Relaxed surfaces of HfCu2Rh (F-43m)

Miller indices refer to the conventional cell with roughly a = 6.1 Å. A slab's termination, or an adsorbate's site, needn't be the most stable one. Unless it was free, the lattice is the bulk crystal's, which may come from another functional.

A (110) slab (14 Cu, 7 Hf and 7 Rh atoms), relaxed in r2SCAN+rVV10 with the first 12 atoms held:
28
Lattice="4.3358 0 0 0 6.1318 0 0 0 28.0075" pbc="T T F"
Hf 0 0 11.836
Rh 2.168 1.533 11.836
Cu 0 3.066 11.836
Cu 2.168 4.599 11.836
Cu 2.168 0 14.004
Cu 0 1.533 14.004
Hf 2.168 3.066 14.004
Rh 0 4.599 14.004
Hf 0 0 16.172
Rh 2.168 1.533 16.172
Cu 0 3.066 16.172
Cu 2.168 4.599 16.172
Rh 2.168 1.634 7.48
Cu 2.168 4.479 7.475
Hf 0 0.022 7.582
Cu 0 3.101 7.551
Cu 2.168 0.038 9.588
Hf 2.168 3.034 9.648
Cu 0 1.528 9.709
Rh 0 4.605 9.683
Cu 0 1.528 18.298
Rh 0 4.605 18.325
Cu 2.168 0.038 18.42
Hf 2.168 3.034 18.36
Hf 0 0.022 20.426
Rh 2.168 1.634 20.527
Cu 0 3.101 20.457
Cu 2.168 4.479 20.532

A (111) slab (16 Cu, 8 Hf and 8 Rh atoms), relaxed in r2SCAN+rVV10 with the first 14 atoms held:
32
Lattice="4.3358 0 0 0 7.5099 0 0 0 29.1608" pbc="T T F"
Cu 2.168 1.252 11.925
Cu 0 5.007 11.925
Rh 0 0 12.81
Rh 2.168 3.755 12.81
Hf 0 2.503 13.695
Hf 2.168 6.258 13.695
Cu 2.168 1.252 14.58
Cu 0 5.007 14.58
Cu 0 0 15.465
Cu 2.168 3.755 15.465
Rh 0 2.503 16.35
Rh 2.168 6.258 16.35
Hf 2.168 1.252 17.236
Hf 0 5.007 17.236
Cu 0 6.871 7.835
Cu 2.168 5.664 8.399
Cu 0 2.039 8.554
Rh 2.168 0.631 8.916
Rh 0 4.741 9.44
Hf 2.168 3.184 9.775
Hf 0 7.456 10.285
Cu 2.168 5.793 10.915
Cu 0 2.576 11.16
Cu 2.168 3.719 17.989
Cu 0 0.052 18.367
Cu 2.168 6.214 18.867
Cu 0 2.664 19.038
Rh 2.168 1.272 19.9
Rh 0 5.372 20.113
Hf 2.168 3.852 20.559
Hf 0 0.444 21.034
Cu 2.168 6.419 21.288

A (211) slab (18 Cu, 9 Hf and 9 Rh atoms), relaxed in r2SCAN+rVV10 with the first 12 atoms held:
36
Lattice="4.3358 0 0 0 10.6206 0 0 0 25.0132" pbc="T T F"
Hf 2.168 0 11.255
Cu 2.168 2.655 11.255
Cu 2.168 5.31 11.255
Rh 2.168 7.965 11.255
Cu 0 1.77 12.507
Rh 0 4.425 12.507
Hf 0 7.08 12.507
Cu 0 9.736 12.507
Rh 2.168 0.885 13.758
Hf 2.168 3.54 13.758
Cu 2.168 6.195 13.758
Cu 2.168 8.85 13.758
Cu 0 5.085 7.527
Cu 0 2.5 7.742
Rh 0 7.827 7.851
Hf 0 10.427 7.889
Rh 2.168 3.81 8.425
Cu 2.168 1.268 8.57
Hf 2.168 6.399 8.588
Cu 2.168 9.153 8.821
Hf 0 3.951 9.958
Rh 0 1.179 10.066
Cu 0 6.594 10.07
Cu 0 9.061 10.16
Cu 0 2.41 14.873
Cu 0 5.147 14.893
Rh 0 7.732 14.975
Hf 0 10.375 15.096
Cu 2.168 2.174 16.207
Rh 2.168 5.068 16.303
Hf 2.168 7.824 16.418
Hf 0 3.755 17.149
Cu 2.168 10.439 17.104
Rh 0 1.141 17.225
Cu 0 6.407 17.214
Cu 0 9.133 17.499

A (331) slab (32 Cu, 16 Hf and 16 Rh atoms), relaxed in r2SCAN+rVV10 with the first 22 atoms held:
64
Lattice="8.6717 0 0 2.1679 9.4497 0 0 0 26.2538" pbc="T T F"
Hf 4.336 6.963 11.369
Hf 8.672 6.963 11.369
Cu 2.168 5.471 11.72
Cu 6.504 5.471 11.72
Cu 4.336 3.979 12.072
Cu 8.672 3.979 12.072
Rh 2.168 2.487 12.424
Rh 6.504 2.487 12.424
Hf 4.336 0.995 12.775
Hf 8.672 0.995 12.775
Cu 4.336 8.952 13.127
Cu 8.672 8.952 13.127
Cu 2.168 7.46 13.479
Cu 6.504 7.46 13.479
Rh 4.336 5.968 13.83
Rh 8.672 5.968 13.83
Hf 2.168 4.476 14.182
Hf 6.504 4.476 14.182
Cu 4.336 2.984 14.534
Cu 8.672 2.984 14.534
Cu 2.168 1.492 14.885
Cu 6.504 1.492 14.885
Cu 5.967 4.415 7.8
Rh 6.04 1.622 8.04
Cu 3.822 2.917 8.07
Cu 8.223 2.955 8.128
Hf 8.08 0.056 8.545
Rh 1.705 1.403 8.648
Hf 4.077 0.097 8.76
Cu 8.251 7.735 8.869
Cu 3.908 8.016 8.97
Cu 5.992 6.634 9.09
Cu 1.819 6.578 9.278
Rh 8.103 5.23 9.437
Rh 4.018 5.033 9.612
Hf 1.625 3.835 9.731
Hf 6.209 3.338 10.027
Cu 8.524 1.919 10.419
Cu 3.757 2.247 10.381
Cu 6.323 0.538 10.589
Cu 2.143 0.392 10.848
Rh 2.094 8.545 10.966
Rh 6.515 8.368 11.054
Rh 8.54 0.037 15.222
Rh 6.707 9.359 15.183
Cu 6.3 6.643 15.718
Cu 2.54 6.477 15.81
Hf 4.328 8.403 15.789
Hf 8.777 7.634 15.865
Cu 4.559 4.875 16.116
Cu 8.715 4.803 16.225
Rh 2.31 3.519 16.667
Rh 6.558 3.111 16.792
Hf 4.093 1.626 17.049
Hf 9.001 1.846 17.059
Cu 6.574 0.428 17.269
Cu 6.538 8.332 17.624
Cu 2.168 8.383 17.629
Rh 4.367 6.751 17.841
Hf 6.736 5.374 17.94
Hf 1.962 5.628 18.203
Cu 4.352 9.354 18.245
Cu 4.342 4.048 18.303
Rh 8.651 7.157 18.42

A (210) slab (32 Cu, 16 Hf and 16 Rh atoms), relaxed in r2SCAN+rVV10 with the first 20 atoms held:
64
Lattice="6.1318 0 0 0 13.7111 0 0 0 25.9689" pbc="T T F"
Cu 1.533 3.428 11.613
Rh 4.599 3.428 11.613
Rh 1.533 10.283 11.613
Cu 4.599 10.283 11.613
Hf 0 1.371 12.299
Cu 3.066 1.371 12.299
Cu 0 8.227 12.299
Hf 3.066 8.227 12.299
Rh 1.533 6.17 12.984
Cu 4.599 6.17 12.984
Cu 1.533 13.026 12.984
Rh 4.599 13.026 12.984
Cu 0 4.113 13.67
Hf 3.066 4.113 13.67
Hf 0 10.969 13.67
Cu 3.066 10.969 13.67
Rh 1.533 2.057 14.356
Cu 4.599 2.057 14.356
Cu 1.533 8.912 14.356
Rh 4.599 8.912 14.356
Rh 4.944 1.875 7.665
Cu 1.425 2.336 7.778
Cu 5.413 4.445 8.004
Cu 3.117 0.213 8.154
Cu 0.161 6.822 8.34
Cu 2.175 11.573 8.256
Hf 3.525 6.471 8.549
Hf 0.315 13.606 8.453
Rh 1.634 4.814 8.826
Rh 4.596 11.847 8.929
Hf 3.438 3.097 9.394
Hf 0.209 10.007 9.41
Cu 3.117 9.658 9.553
Cu 0.064 2.768 9.708
Cu 4.551 0.735 10.209
Rh 1.783 0.941 10.246
Cu 1.526 7.696 10.179
Rh 4.803 7.825 10.226
Hf 6.05 5.5 10.748
Hf 2.92 12.354 10.818
Cu 3.048 5.592 10.983
Cu 0.008 12.468 10.973
Cu 3.074 6.728 14.996
Cu 6.114 13.604 14.986
Hf 5.985 6.841 15.151
Hf 2.984 13.696 15.221
Rh 4.849 4.543 15.723
Rh 1.737 11.37 15.743
Cu 1.485 4.749 15.76
Cu 4.592 11.499 15.79
Cu 3.13 2.717 16.26
Cu 0.051 9.538 16.416
Hf 0.372 2.387 16.575
Hf 3.275 9.189 16.559
Rh 1.53 7.349 17.04
Rh 4.7 0.67 17.143
Hf 0.459 12.724 17.42
Hf 3.381 5.589 17.516
Cu 3.227 12.374 17.629
Cu 5.241 7.623 17.713
Cu 0.051 5.272 17.815
Cu 2.347 1.039 17.964
Cu 4.491 3.149 18.191
Rh 1.878 3.609 18.304

A (311) slab (28 Cu, 14 Hf and 14 Rh atoms), relaxed in r2SCAN+rVV10 with the first 22 atoms held:
56
Lattice="7.5099 0 0 2.5033 8.3025 0 0 0 27.9416" pbc="T T F"
Hf 0 0 11.66
Hf 1.252 4.151 11.66
Rh 5.007 0.755 12.122
Rh 6.258 4.906 12.122
Cu 2.503 1.51 12.584
Cu 3.755 5.661 12.584
Cu 7.51 2.264 13.046
Cu 8.762 6.416 13.046
Hf 5.007 3.019 13.509
Hf 6.258 7.17 13.509
Rh 2.503 3.774 13.971
Rh 3.755 7.925 13.971
Cu 6.258 0.377 14.433
Cu 7.51 4.529 14.433
Cu 3.755 1.132 14.895
Cu 5.007 5.283 14.895
Hf 1.252 1.887 15.357
Hf 2.503 6.038 15.357
Rh 6.258 2.642 15.82
Rh 7.51 6.793 15.82
Cu 3.755 3.396 16.282
Cu 5.007 7.548 16.282
Cu 3.617 5.504 7.699
Rh 5.913 6.61 8.14
Hf 8.529 6.59 8.097
Hf 7.578 2.351 8.296
Rh 5.052 3.061 8.633
Cu 3.538 7.833 8.8
Hf 3.579 0.751 9.036
Cu 2.341 3.847 8.952
Cu 7.296 4.694 9.427
Cu 6.148 0.555 9.478
Hf 4.693 5.269 10.048
Rh 1.457 1.73 10.272
Rh 2.152 6.14 10.326
Cu 7.215 6.942 10.562
Cu 6.397 2.662 10.803
Cu 3.791 2.799 10.924
Cu 5.026 7.742 11.211
Cu 1.453 4.1 16.934
Cu 2.622 8.259 16.882
Hf 6.38 4.879 17.34
Hf 5.03 0.748 17.364
Rh 3.847 5.62 17.587
Rh 2.494 1.513 17.665
Cu 7.515 2.26 17.939
Cu 8.949 6.367 18.091
Hf 4.301 7.695 19.049
Hf 3.139 3.636 19.083
Rh 6.587 0.298 19.355
Rh 7.92 4.389 19.366
Cu 7.046 6.956 19.466
Cu 5.838 2.755 19.619
Cu 5.427 5.165 19.797
Cu 3.996 1.052 19.856
Cu 1.165 1.905 19.961

A (221) slab (40 Cu, 20 Hf and 20 Rh atoms), relaxed in r2SCAN+rVV10 with the first 28 atoms held:
80
Lattice="8.6717 0 0 0 13.0075 0 0 0 25.2197" pbc="T T F"
Cu 0 4.336 11.077
Cu 4.336 4.336 11.077
Hf 2.168 10.84 11.077
Hf 6.504 10.84 11.077
Rh 2.168 2.891 11.588
Rh 6.504 2.891 11.588
Cu 0 9.394 11.588
Cu 4.336 9.394 11.588
Hf 0 1.445 12.099
Hf 4.336 1.445 12.099
Cu 2.168 7.949 12.099
Cu 6.504 7.949 12.099
Cu 2.168 0 12.61
Cu 6.504 0 12.61
Rh 0 6.504 12.61
Rh 4.336 6.504 12.61
Hf 2.168 5.058 13.121
Hf 6.504 5.058 13.121
Cu 0 11.562 13.121
Cu 4.336 11.562 13.121
Cu 0 3.613 13.632
Cu 4.336 3.613 13.632
Rh 2.168 10.117 13.632
Rh 6.504 10.117 13.632
Cu 2.168 2.168 14.143
Cu 6.504 2.168 14.143
Hf 0 8.672 14.143
Hf 4.336 8.672 14.143
Rh 2.297 1.491 7.731
Cu 0.187 7.9 7.808
Cu 2.266 6.395 8.249
Cu 6.634 6.504 8.23
Cu 2.321 10.659 8.203
Hf 0.562 12.665 8.209
Hf 4.072 12.72 8.303
Rh 0.022 5.077 8.477
Cu 6.639 11.432 8.547
Rh 4.547 4.991 8.655
Hf 6.677 3.46 9.017
Hf 2.177 3.756 9.125
Cu 0.135 10.085 9.098
Cu 4.481 10.077 9.169
Rh 6.69 8.805 9.399
Cu 0.171 1.995 9.462
Cu 4.347 2.158 9.479
Rh 2.229 8.572 9.583
Cu 6.513 0.709 9.832
Hf 4.566 7.31 9.943
Hf 0.001 7.095 10.143
Cu 2.228 0.715 10.176
Cu 6.491 5.565 10.576
Rh 8.66 12.306 10.606
Cu 2.388 5.93 10.665
Rh 4.358 12.287 10.718
Cu 6.492 7.295 14.522
Rh 4.564 0.59 14.629
Rh 8.625 0.766 14.573
Cu 2.129 7.214 14.566
Cu 8.63 5.774 15.006
Cu 4.538 5.743 15.169
Hf 2.198 12.354 15.182
Hf 6.854 11.99 15.366
Rh 2.324 4.382 15.665
Rh 6.837 3.974 15.836
Cu 4.479 10.72 15.86
Cu 2.396 9.248 16.136
Hf 4.317 2.721 16.155
Cu 6.782 9.333 16.161
Hf 0.52 2.566 16.355
Cu 6.7 1.366 16.503
Cu 0.271 10.421 16.488
Rh 0.208 7.773 16.626
Rh 4.689 8.04 16.652
Hf 6.64 6.258 16.895
Hf 2.594 6.616 17.034
Cu 4.634 12.913 17.048
Cu 0.245 12.858 17.082
Cu 0.349 5.1 17.247
Cu 2.463 0.996 17.417
Rh 2.475 11.467 17.397
